Relaxed structures: Immm Na2PtO2(001) on Fd-3m Si(100)

6 cells of Na2PtO2(001) on 6 of Si(100), with [210] along [011]; the film is strained by +4.7% and −1.0% in the plane and −1.2% along its normal. The learned potential PET-MAD placed the film on the substrate, for up to three pairs of terminations. DFT then relaxed up to 6 Å on each side of the interface, with the rest of the substrate held and the rest of the film rigid, and the same atoms of each slab alone.

The interface (12 H, 48 Na, 48 O, 24 Pt and 102 Si atoms), relaxed in r2SCAN+rVV10:
234
Lattice="7.6806 0 0 0 11.5209 0 0 0 56" pbc="T T F"
H 1.923 1.66 7.265
H 5.763 1.66 7.265
H 1.923 5.5 7.265
H 5.763 5.5 7.265
H 1.923 9.34 7.265
H 5.763 9.34 7.265
H 1.915 3.691 8.415
H 5.755 3.691 8.415
H 1.915 7.531 8.415
H 5.755 7.531 8.415
H 1.915 11.371 8.415
H 5.755 11.371 8.415
Si 1.92 2.223 8.639
Si 5.76 2.223 8.639
Si 1.92 6.063 8.639
Si 5.76 6.063 8.639
Si 1.92 9.904 8.639
Si 5.76 9.904 8.639
Si 3.839 1.896 9.93
Si 7.679 1.896 9.93
Si 3.839 5.736 9.93
Si 7.679 5.736 9.93
Si 3.839 9.576 9.93
Si 7.679 9.576 9.93
Si 0 3.818 11.286
Si 3.841 3.818 11.286
Si 0 7.658 11.286
Si 3.841 7.658 11.286
Si 0 11.498 11.286
Si 3.841 11.498 11.286
Si 1.92 0.002 12.642
Si 5.76 0.002 12.642
Si 1.92 3.842 12.642
Si 5.76 3.842 12.642
Si 1.92 7.683 12.642
Si 5.76 7.683 12.642
Si 1.92 1.92 13.997
Si 5.76 1.92 13.997
Si 1.92 5.76 13.997
Si 5.76 5.76 13.997
Si 1.92 9.601 13.997
Si 5.76 9.601 13.997
Si 0 1.92 15.355
Si 3.84 1.92 15.355
Si 0 5.76 15.355
Si 3.84 5.76 15.355
Si 0 9.601 15.355
Si 3.84 9.601 15.355
Si 0 0 16.712
Si 3.84 0 16.712
Si 0 3.84 16.712
Si 3.84 3.84 16.712
Si 0 7.681 16.712
Si 3.84 7.681 16.712
Si 1.92 0 18.07
Si 5.76 0 18.07
Si 1.92 3.84 18.07
Si 5.76 3.84 18.07
Si 1.92 7.681 18.07
Si 5.76 7.681 18.07
Si 1.92 1.92 19.428
Si 5.76 1.92 19.428
Si 1.92 5.76 19.428
Si 5.76 5.76 19.428
Si 1.92 9.601 19.428
Si 5.76 9.601 19.428
Si 0 1.92 20.786
Si 3.84 1.92 20.786
Si 0 5.76 20.786
Si 3.84 5.76 20.786
Si 0 9.601 20.786
Si 3.84 9.601 20.786
Si 0 0 22.143
Si 3.84 0 22.143
Si 0 3.84 22.143
Si 3.84 3.84 22.143
Si 0 7.681 22.143
Si 3.84 7.681 22.143
Si 1.92 0 23.501
Si 5.76 0 23.501
Si 1.92 3.84 23.501
Si 5.76 3.84 23.501
Si 1.92 7.681 23.501
Si 5.76 7.681 23.501
Si 1.92 1.92 24.859
Si 5.76 1.92 24.859
Si 1.92 5.76 24.859
Si 5.76 5.76 24.859
Si 1.92 9.601 24.859
Si 5.76 9.601 24.859
Si 3.841 1.951 26.18
Si 3.844 5.781 26.168
Si 3.852 9.602 26.164
Si 0.006 1.939 26.271
Si 0.008 5.764 26.278
Si 0.01 9.62 26.267
Si 3.851 -0.001 27.469
Si 3.85 3.884 27.503
Si 3.851 7.701 27.51
Si 0.029 0.019 27.666
Si 0.085 3.852 27.688
Si 0.006 7.701 27.659
Si 2.04 0.14 28.928
Si 5.738 3.815 28.899
Si 5.702 11.497 28.93
Si 2.081 3.879 29.04
Si 1.989 7.739 28.96
Si 5.709 7.666 28.979
Si 4.88 9.583 30.015
Si 5.176 1.894 30.188
Si 5.156 5.704 30.198
Si 2.781 5.873 30.199
Si 2.384 9.732 30.202
Si 2.725 1.973 30.254
Na 7.348 3.775 31.534
O 5.892 1.859 31.672
Na 0.197 7.104 31.725
O 1.809 9.9 31.723
O 5.614 5.551 31.78
O 2.573 6.241 31.796
Na 5.937 11.092 32.342
Na 1.494 0.587 32.384
O 6.696 8.922 32.539
Na 3.54 8.786 32.699
Na 4 2.738 32.759
O 0.832 2.649 33.13
Pt 4.027 5.938 33.277
Pt 0.75 9.392 33.473
Pt 6.719 2.012 33.703
Pt 1.737 4.208 33.92
Pt 5.944 7.621 33.912
Pt 3.677 11.358 34.322
O 4.957 1.373 34.457
O 2.56 5.915 34.539
O 2.342 9.896 34.688
O 5.143 6.127 34.97
O 7.393 8.624 35.008
Na 1.037 0.597 35.446
Na 0.733 6.593 35.428
Na 6.046 10.343 35.447
O 7.347 2.324 35.491
Na 6.257 4.288 35.45
Na 3.516 8.113 35.477
Na 3.443 2.539 35.573
Na 3.535 5.473 36.62
Na 1.028 9.321 36.695
Na 6.098 7.37 36.849
Na 5.932 1.517 36.873
Na 0.892 3.442 36.884
Na 3.442 11.079 37.105
O 2.249 1.556 37.207
O 4.744 3.55 37.19
O 7.352 5.437 37.186
O 2.212 7.364 37.197
O 4.804 9.238 37.185
O 7.363 11.158 37.192
Pt 0.945 0.626 38.487
Pt 3.505 2.546 38.487
Pt 6.065 4.466 38.487
Pt 0.945 6.386 38.487
Pt 3.505 8.306 38.487
Pt 6.065 10.226 38.487
O 2.223 1.586 39.789
O 4.783 3.506 39.789
O 7.343 5.427 39.789
O 2.223 7.347 39.789
O 4.783 9.267 39.789
O 7.343 11.187 39.789
Na 6.063 1.586 40.115
Na 0.943 3.506 40.115
Na 3.503 5.426 40.115
Na 6.063 7.347 40.115
Na 0.943 9.267 40.115
Na 3.503 11.187 40.115
Na 0.943 0.625 41.478
Na 3.503 2.546 41.478
Na 6.063 4.466 41.478
Na 0.943 6.386 41.478
Na 3.503 8.306 41.478
Na 6.063 10.226 41.478
O 4.783 0.625 41.804
O 7.343 2.545 41.804
O 2.223 4.466 41.804
O 4.783 6.386 41.804
O 7.343 8.306 41.804
O 2.223 10.226 41.804
Pt 6.065 1.586 43.105
Pt 0.945 3.506 43.105
Pt 3.505 5.426 43.105
Pt 6.065 7.346 43.105
Pt 0.945 9.266 43.105
Pt 3.505 11.186 43.105
O 4.783 0.626 44.408
O 7.343 2.546 44.408
O 2.223 4.466 44.408
O 4.783 6.387 44.408
O 7.343 8.307 44.408
O 2.223 10.227 44.408
Na 0.945 0.627 44.768
Na 3.505 2.547 44.768
Na 6.065 4.467 44.768
Na 0.945 6.388 44.768
Na 3.505 8.308 44.768
Na 6.065 10.228 44.768
Na 6.059 1.584 46.088
Na 0.938 3.505 46.088
Na 3.498 5.425 46.088
Na 6.059 7.345 46.088
Na 0.938 9.265 46.088
Na 3.498 11.185 46.088
O 2.224 1.589 46.487
O 4.785 3.509 46.487
O 7.345 5.429 46.487
O 2.224 7.35 46.487
O 4.785 9.27 46.487
O 7.345 11.19 46.487
Pt 0.948 0.624 47.794
Pt 3.508 2.544 47.794
Pt 6.068 4.464 47.794
Pt 0.948 6.385 47.794
Pt 3.508 8.305 47.794
Pt 6.068 10.225 47.794
O 2.228 1.584 49.07
O 4.788 3.504 49.07
O 7.348 5.424 49.07
O 2.228 7.344 49.07
O 4.788 9.264 49.07
O 7.348 11.184 49.07
Na 6.058 1.578 49.234
Na 0.937 3.498 49.234
Na 3.498 5.419 49.234
Na 6.058 7.339 49.234
Na 0.937 9.259 49.234
Na 3.498 11.179 49.234

The strained slab of Immm Na2PtO2(001) alone (48 Na, 48 O and 24 Pt atoms), relaxed in r2SCAN+rVV10:
120
Lattice="7.6806 0 0 0 11.5209 0 0 0 30.24" pbc="T T F"
Na 1.268 0.864 6.702
Na 3.828 2.784 6.7
Na 6.389 4.705 6.701
Na 1.269 6.625 6.7
Na 3.83 8.546 6.701
Na 6.39 10.466 6.7
O 5.121 0.872 6.848
O 0.001 2.792 6.848
O 2.561 4.712 6.849
O 5.121 6.632 6.848
O 0.001 8.552 6.848
O 2.561 10.473 6.848
Pt 6.398 1.836 8.134
Pt 1.278 3.756 8.134
Pt 3.838 5.676 8.134
Pt 6.398 7.596 8.134
Pt 1.278 9.516 8.134
Pt 3.838 11.436 8.134
O 5.116 0.879 9.443
O 7.676 2.799 9.444
O 2.555 4.719 9.444
O 5.115 6.64 9.444
O 7.676 8.56 9.444
O 2.555 10.48 9.444
Na 1.277 0.88 9.831
Na 3.838 2.8 9.83
Na 6.398 4.72 9.83
Na 1.277 6.64 9.83
Na 3.837 8.56 9.831
Na 6.398 10.48 9.83
Na 6.396 1.838 11.148
Na 1.276 3.759 11.148
Na 3.836 5.679 11.148
Na 6.396 7.599 11.148
Na 1.276 9.52 11.148
Na 3.838 11.44 11.148
O 2.558 1.839 11.512
O 5.118 3.759 11.512
O 7.678 5.679 11.512
O 2.558 7.6 11.512
O 5.118 9.52 11.512
O 7.678 11.44 11.512
Pt 1.278 0.879 12.808
Pt 3.838 2.799 12.808
Pt 6.399 4.719 12.808
Pt 1.278 6.639 12.808
Pt 3.838 8.56 12.808
Pt 6.399 10.48 12.808
O 2.557 1.84 14.11
O 5.117 3.76 14.11
O 7.677 5.68 14.11
O 2.557 7.6 14.11
O 5.117 9.52 14.11
O 7.677 11.44 14.11
Na 6.397 1.84 14.436
Na 1.276 3.76 14.436
Na 3.837 5.68 14.436
Na 6.397 7.6 14.436
Na 1.276 9.52 14.436
Na 3.837 11.44 14.436
Na 1.277 0.879 15.799
Na 3.837 2.799 15.799
Na 6.397 4.719 15.799
Na 1.277 6.639 15.799
Na 3.837 8.559 15.799
Na 6.397 10.48 15.799
O 5.117 0.879 16.124
O 7.677 2.799 16.124
O 2.557 4.719 16.124
O 5.117 6.639 16.124
O 7.677 8.559 16.124
O 2.557 10.479 16.124
Pt 6.399 1.839 17.426
Pt 1.278 3.759 17.426
Pt 3.838 5.679 17.426
Pt 6.399 7.6 17.426
Pt 1.278 9.52 17.426
Pt 3.838 11.44 17.426
O 5.117 0.88 18.729
O 7.677 2.8 18.729
O 2.557 4.72 18.729
O 5.117 6.64 18.729
O 7.677 8.56 18.729
O 2.557 10.48 18.729
Na 1.278 0.881 19.089
Na 3.839 2.801 19.089
Na 6.399 4.721 19.089
Na 1.278 6.641 19.089
Na 3.839 8.561 19.089
Na 6.399 10.481 19.089
Na 6.392 1.838 20.409
Na 1.272 3.758 20.409
Na 3.832 5.678 20.409
Na 6.392 7.598 20.409
Na 1.272 9.518 20.409
Na 3.832 11.439 20.409
O 2.558 1.843 20.808
O 5.118 3.763 20.808
O 7.678 5.683 20.808
O 2.558 7.603 20.808
O 5.118 9.523 20.808
O 7.678 11.443 20.808
Pt 1.282 0.878 22.115
Pt 3.842 2.798 22.115
Pt 6.402 4.718 22.115
Pt 1.282 6.638 22.115
Pt 3.842 8.558 22.115
Pt 6.402 10.478 22.115
O 2.562 1.837 23.391
O 5.122 3.757 23.391
O 0.001 5.677 23.391
O 2.562 7.597 23.391
O 5.122 9.518 23.391
O 0.001 11.438 23.391
Na 6.391 1.832 23.554
Na 1.271 3.752 23.554
Na 3.831 5.672 23.554
Na 6.391 7.592 23.554
Na 1.271 9.512 23.554
Na 3.831 11.432 23.554
